Relaxed structures from a DFT study of AlCl3 adsorbed on Si0.5Ge0.5(100)-(2×1), with one H on each dimer atom

They can include metastable forms and reference structures, such as a clean host or a free molecule. Learned potentials proposed many of the starting structures, and made any amorphous part.

A slab (AlCl3Ge28H24Si28), relaxed in r2SCAN+rVV10 with the first 32 atoms held:
84
Lattice="11.0667 0 0 0 11.0667 0 0 0 32" pbc="T T F"
H 3.598 0.842 5.015
H 9.121 0.841 5.006
H 4.704 1.916 5.021
H 10.257 1.954 5.036
H 0.807 3.582 5.037
H 6.372 3.599 5.017
H 1.93 4.685 5.029
H 7.483 4.721 5.046
H 9.133 6.326 5.044
H 3.584 6.371 5
H 4.724 7.489 5.036
H 10.237 7.505 5.044
H 0.831 9.102 5.049
H 6.342 9.119 5.042
H 1.928 10.234 5.017
H 7.467 10.225 5.018
Ge 2.767 0 5.959
Ge 8.3 0 5.959
Si 0 2.767 5.959
Ge 5.533 2.767 5.959
Ge 2.767 5.533 5.959
Si 8.3 5.533 5.959
Si 0 8.3 5.959
Si 5.533 8.3 5.959
Si 1.383 1.383 7.343
Ge 6.917 1.383 7.343
Si 4.15 4.15 7.343
Ge 9.683 4.15 7.343
Si 1.383 6.917 7.343
Si 6.917 6.917 7.343
Ge 4.15 9.683 7.343
Ge 9.683 9.683 7.343
Si 2.729 2.806 8.672
Si 0.052 5.512 8.703
Ge 5.532 5.532 8.722
Ge 2.753 8.277 8.743
Si 8.259 8.305 8.686
Si 5.553 11.047 8.715
Ge 11.062 0.043 8.76
Ge 8.332 2.739 8.788
Ge 4.12 1.383 9.986
Ge 9.671 6.909 9.982
Si 1.374 4.126 10.13
Si 6.931 4.159 10.062
Si 1.391 9.7 10.056
Si 9.711 1.393 10.231
Ge 4.163 6.917 10.223
Ge 6.911 9.668 10.17
Si 8.276 5.555 11.342
Si 2.765 11.056 11.348
Ge 5.534 2.772 11.378
Ge 11.049 8.33 11.373
Si 0.051 2.749 11.566
Ge 2.729 5.489 11.618
Si 5.539 8.31 11.635
Ge 8.352 11.044 11.65
Si 1.463 1.281 12.824
Ge 9.673 4.26 12.808
Si 6.995 6.85 12.84
Si 4.078 9.775 12.821
Ge 6.803 1.386 12.945
Ge 1.289 6.985 12.927
Si 9.788 9.604 12.944
Ge 4.213 4.066 12.961
Ge 7.754 3.359 14.014
Si 4.961 0.437 14.139
Si 6.041 5.109 14.112
Si 10.528 6.052 14.14
Ge 8.799 7.775 14.139
Ge 2.277 8.87 14.119
Si 0.528 10.587 14.088
Ge 3.246 2.172 14.168
H 8.319 3.116 15.504
H 5.768 5.481 15.527
H 10.864 5.615 15.525
H 0.228 11.002 15.485
H 5.291 11.036 15.509
H 2.804 2.519 15.594
H 8.364 8.114 15.568
H 2.691 8.526 15.556
Cl 8.308 0.112 16.146
Al 7.928 2.048 16.895
Cl 5.904 2.527 17.206
Cl 9.383 2.855 18.159

A slab (AlCl3Ge28H24Si28), relaxed in r2SCAN+rVV10 with the first 32 atoms held:
84
Lattice="11.0667 0 0 0 11.0667 0 0 0 32" pbc="T T F"
H 3.598 0.842 5.015
H 9.121 0.841 5.006
H 4.704 1.916 5.021
H 10.257 1.954 5.036
H 0.807 3.582 5.037
H 6.372 3.599 5.017
H 1.93 4.685 5.029
H 7.483 4.721 5.046
H 9.133 6.326 5.044
H 3.584 6.371 5
H 4.724 7.489 5.036
H 10.237 7.505 5.044
H 0.831 9.102 5.049
H 6.342 9.119 5.042
H 1.928 10.234 5.017
H 7.467 10.225 5.018
Ge 2.767 0 5.959
Ge 8.3 0 5.959
Si 0 2.767 5.959
Ge 5.533 2.767 5.959
Ge 2.767 5.533 5.959
Si 8.3 5.533 5.959
Si 0 8.3 5.959
Si 5.533 8.3 5.959
Si 1.383 1.383 7.343
Ge 6.917 1.383 7.343
Si 4.15 4.15 7.343
Ge 9.683 4.15 7.343
Si 1.383 6.917 7.343
Si 6.917 6.917 7.343
Ge 4.15 9.683 7.343
Ge 9.683 9.683 7.343
Si 2.726 2.805 8.672
Si 0.052 5.513 8.702
Ge 5.533 5.535 8.723
Ge 2.755 8.278 8.743
Si 8.258 8.302 8.687
Si 5.549 11.043 8.714
Ge 11.065 0.046 8.762
Ge 8.33 2.743 8.787
Ge 4.122 1.385 9.983
Ge 9.661 6.895 9.984
Si 1.375 4.131 10.131
Si 6.933 4.167 10.062
Si 1.399 9.702 10.058
Si 9.713 1.399 10.227
Ge 4.164 6.923 10.226
Ge 6.901 9.658 10.168
Ge 5.531 2.781 11.363
Si 8.276 5.548 11.364
Ge 11.049 8.324 11.358
Si 2.772 11.06 11.359
Si 0.039 2.774 11.567
Ge 2.747 5.482 11.62
Ge 8.329 11.055 11.623
Si 5.546 8.293 11.656
Si 1.462 1.311 12.81
Ge 9.638 4.237 12.84
Si 4.119 9.798 12.846
Ge 6.825 1.433 12.917
Si 6.992 6.828 12.873
Ge 1.262 6.944 12.919
Si 9.759 9.602 12.898
Ge 4.239 4.079 12.966
Ge 2.202 8.921 13.981
Si 0.46 10.639 14.042
Si 4.994 0.488 14.131
Ge 7.801 3.296 14.14
Si 6.098 5.041 14.131
Ge 8.8 7.785 14.135
Ge 3.25 2.193 14.153
Si 10.505 6.042 14.151
H 5.353 0.105 15.522
H 5.809 5.381 15.545
H 10.842 5.64 15.543
H 0.179 10.988 15.464
H 2.811 2.52 15.585
H 8.217 2.942 15.575
H 8.41 8.171 15.564
H 2.491 8.691 15.553
Cl 2.866 5.731 16.128
Cl 5.418 8.231 16.103
Al 3.461 7.682 16.662
Cl 2.706 8.475 18.44

A slab (AlCl3Ge28H24Si28), relaxed in r2SCAN+rVV10 with the first 32 atoms held:
84
Lattice="11.0667 0 0 0 11.0667 0 0 0 32" pbc="T T F"
H 3.598 0.842 5.015
H 9.121 0.841 5.006
H 4.704 1.916 5.021
H 10.257 1.954 5.036
H 0.807 3.582 5.037
H 6.372 3.599 5.017
H 1.93 4.685 5.029
H 7.483 4.721 5.046
H 9.133 6.326 5.044
H 3.584 6.371 5
H 4.724 7.489 5.036
H 10.237 7.505 5.044
H 0.831 9.102 5.049
H 6.342 9.119 5.042
H 1.928 10.234 5.017
H 7.467 10.225 5.018
Ge 2.767 0 5.959
Ge 8.3 0 5.959
Si 0 2.767 5.959
Ge 5.533 2.767 5.959
Ge 2.767 5.533 5.959
Si 8.3 5.533 5.959
Si 0 8.3 5.959
Si 5.533 8.3 5.959
Si 1.383 1.383 7.343
Ge 6.917 1.383 7.343
Si 4.15 4.15 7.343
Ge 9.683 4.15 7.343
Si 1.383 6.917 7.343
Si 6.917 6.917 7.343
Ge 4.15 9.683 7.343
Ge 9.683 9.683 7.343
Si 2.726 2.809 8.675
Si 0.052 5.512 8.701
Ge 5.532 5.533 8.722
Ge 2.752 8.276 8.741
Si 8.258 8.304 8.688
Si 5.549 11.05 8.713
Ge 11.064 0.044 8.761
Ge 8.331 2.739 8.787
Ge 4.118 1.385 9.986
Ge 9.673 6.906 9.981
Si 1.371 4.132 10.136
Si 6.931 4.16 10.061
Si 1.394 9.697 10.056
Si 9.713 1.397 10.23
Ge 4.159 6.915 10.223
Ge 6.905 9.671 10.167
Si 8.291 5.541 11.342
Si 2.769 11.053 11.35
Ge 5.535 2.773 11.376
Ge 11.058 8.32 11.371
Si 0.041 2.764 11.572
Ge 2.719 5.502 11.629
Si 5.526 8.316 11.631
Ge 8.339 11.056 11.639
Si 1.457 1.283 12.807
Ge 9.647 4.245 12.841
Si 7.007 6.865 12.811
Si 4.076 9.779 12.84
Ge 6.822 1.425 12.944
Si 9.778 9.605 12.913
Ge 4.184 4.05 12.962
Ge 1.287 6.995 12.955
Si 6.107 5.035 13.985
Si 4.99 0.447 14.131
Si 10.521 6.049 14.148
Ge 8.799 7.781 14.129
Ge 2.263 8.893 14.139
Si 0.504 10.6 14.067
Ge 3.238 2.146 14.168
Ge 7.817 3.298 14.154
H 5.853 5.594 15.405
H 5.344 0.018 15.513
H 10.832 5.638 15.546
H 8.341 8.146 15.547
H 0.157 11.027 15.454
H 2.766 2.477 15.583
H 8.197 3.028 15.613
H 2.664 8.587 15.585
Cl 2.889 5.555 16.144
Al 4.838 5.181 16.848
Cl 5.349 3.167 17.147
Cl 5.709 6.638 18.064

A slab (AlCl3Ge28H24Si28), relaxed in r2SCAN+rVV10 with the first 32 atoms held:
84
Lattice="11.0667 0 0 0 11.0667 0 0 0 32" pbc="T T F"
H 3.598 0.842 5.015
H 9.121 0.841 5.006
H 4.704 1.916 5.021
H 10.257 1.954 5.036
H 0.807 3.582 5.037
H 6.372 3.599 5.017
H 1.93 4.685 5.029
H 7.483 4.721 5.046
H 9.133 6.326 5.044
H 3.584 6.371 5
H 4.724 7.489 5.036
H 10.237 7.505 5.044
H 0.831 9.102 5.049
H 6.342 9.119 5.042
H 1.928 10.234 5.017
H 7.467 10.225 5.018
Ge 2.767 0 5.959
Ge 8.3 0 5.959
Si 0 2.767 5.959
Ge 5.533 2.767 5.959
Ge 2.767 5.533 5.959
Si 8.3 5.533 5.959
Si 0 8.3 5.959
Si 5.533 8.3 5.959
Si 1.383 1.383 7.343
Ge 6.917 1.383 7.343
Si 4.15 4.15 7.343
Ge 9.683 4.15 7.343
Si 1.383 6.917 7.343
Si 6.917 6.917 7.343
Ge 4.15 9.683 7.343
Ge 9.683 9.683 7.343
Si 2.732 2.788 8.674
Si 0.044 5.53 8.7
Ge 5.529 5.538 8.719
Ge 2.758 8.273 8.748
Si 8.278 8.296 8.687
Si 5.534 11.052 8.715
Ge 11.063 0.046 8.76
Ge 8.33 2.743 8.787
Ge 4.096 1.359 10.028
Ge 9.691 6.925 10.028
Si 1.374 4.134 10.089
Si 6.929 4.17 10.055
Si 1.394 9.701 10.055
Ge 6.902 9.656 10.125
Si 9.714 1.398 10.227
Ge 4.165 6.915 10.235
Ge 5.53 2.778 11.36
Si 8.277 5.553 11.353
Ge 0.042 8.348 11.43
Si 2.742 11.004 11.417
Si 0.04 2.804 11.534
Ge 2.711 5.466 11.595
Si 5.565 8.319 11.622
Ge 8.302 11.051 11.599
Si 1.468 1.357 12.8
Ge 9.63 4.247 12.832
Si 6.992 6.842 12.846
Ge 6.82 1.441 12.921
Ge 4.219 4.075 12.942
Si 9.713 9.585 12.907
Si 4.111 9.733 12.862
Ge 1.328 6.956 12.956
Si 10.863 0.235 14.007
Si 5.006 0.446 14.118
Ge 7.774 3.33 14.14
Si 6.059 5.078 14.108
Si 10.54 6.026 14.143
Ge 3.274 2.179 14.173
Ge 8.799 7.75 14.163
Ge 2.833 8.317 14.305
H 9.847 1.255 14.387
H 3.894 7.272 14.733
H 5.391 0.061 15.503
H 5.728 5.475 15.506
H 10.844 5.564 15.523
H 2.827 2.525 15.598
H 8.192 2.983 15.577
H 8.37 8.144 15.581
Cl 0.42 10.916 16.063
Al 1.948 9.139 16.439
Cl 0.672 7.752 17.39
Cl 3.345 10.146 17.652
